Relaxed surfaces of Sc10V4O25 (I-4)

Miller indices refer to the conventional cell with roughly a = 7.8 Å, c = 14.6 Å. A slab's termination, or an adsorbate's site, needn't be the most stable one. Unless it was free, the lattice is the bulk crystal's, which may come from another functional.

A (112) slab (50 O, 20 Sc and 8 V atoms), relaxed in r2SCAN+U with the first 22 atoms held:
78
Lattice="9.0372 0 0 0 10.9264 0 0 0 23.3902" pbc="T T F"
O 8.644 9.706 5.268
O 6.108 10.511 6.13
V 7.717 10.008 6.518
O 7.059 2.977 6.57
O 4.273 5.084 6.993
Sc 6.049 1.353 7.131
O 8.076 0.683 7.302
O 1.136 4.034 7.263
O 7.441 6.254 7.38
Sc 6.165 4.549 7.54
Sc 8.868 2.604 7.563
O 1.921 1.442 7.802
Sc 3.048 3.674 7.833
O 1.63 6.978 7.781
O 5.344 8.168 7.819
O 8.151 9.138 8.044
O 4.886 2.724 8.146
Sc 3.667 6.731 8.101
Sc 0.195 5.575 8.259
V 6.65 7.345 8.711
O 7.805 3.981 8.799
Sc 1.018 8.385 9.024
O 5.943 0.304 8.949
O 5.681 6.061 9.195
O 3.02 5.17 9.287
V 1.922 1.083 9.434
Sc 4.748 9.55 9.375
Sc 7.946 0.208 9.482
O 3.476 0.289 9.527
O 0.156 1.903 9.533
O 3.199 8.167 9.53
O 8.532 6.982 9.595
O 0.943 10.434 9.664
O 2.793 2.744 9.859
Sc 4.887 1.874 9.99
O 6.425 8.529 10.069
O 0.684 4.552 10.35
O 6.879 2.146 10.528
V 8.262 3.526 10.604
V 2.94 4.359 10.875
O 1.146 8.223 11.17
O 4.553 4.099 11.254
O 4.414 9.516 11.421
O 7.837 10.514 11.441
O 7.526 4.751 11.539
Sc 0.059 6.477 11.52
Sc 3.13 7.906 11.606
O 1.907 0.877 11.71
O 2.401 5.899 11.811
Sc 0.766 10.166 11.946
O 4.829 1.435 11.969
O 8.754 2.593 12.13
Sc 6.364 8.979 12.08
O 2.418 3.462 12.407
Sc 6.888 1.184 12.473
O 4.98 7.171 12.574
O 7.886 7.816 12.644
Sc 3.975 10.822 12.952
Sc 4.471 3.035 13.212
O 2.403 9.337 13.184
V 1.428 1.852 13.315
O 5.903 10.473 13.368
Sc 7.999 3.965 13.51
O 0.183 5.739 13.548
O 0.41 0.556 13.679
O 6.426 2.723 13.688
Sc 2.086 5.044 13.746
O 3.042 1.543 14.002
O 6.64 5.479 14.04
V 5.1 6.355 14.084
O 4.111 4.762 14.228
O 0.848 3.256 14.315
O 2.952 6.924 14.426
Sc 7.925 7.131 14.437
V 2.13 8.443 14.778
O 5.791 7.492 15.1
O 0.472 8.15 15.163
O 2.894 9.264 15.903
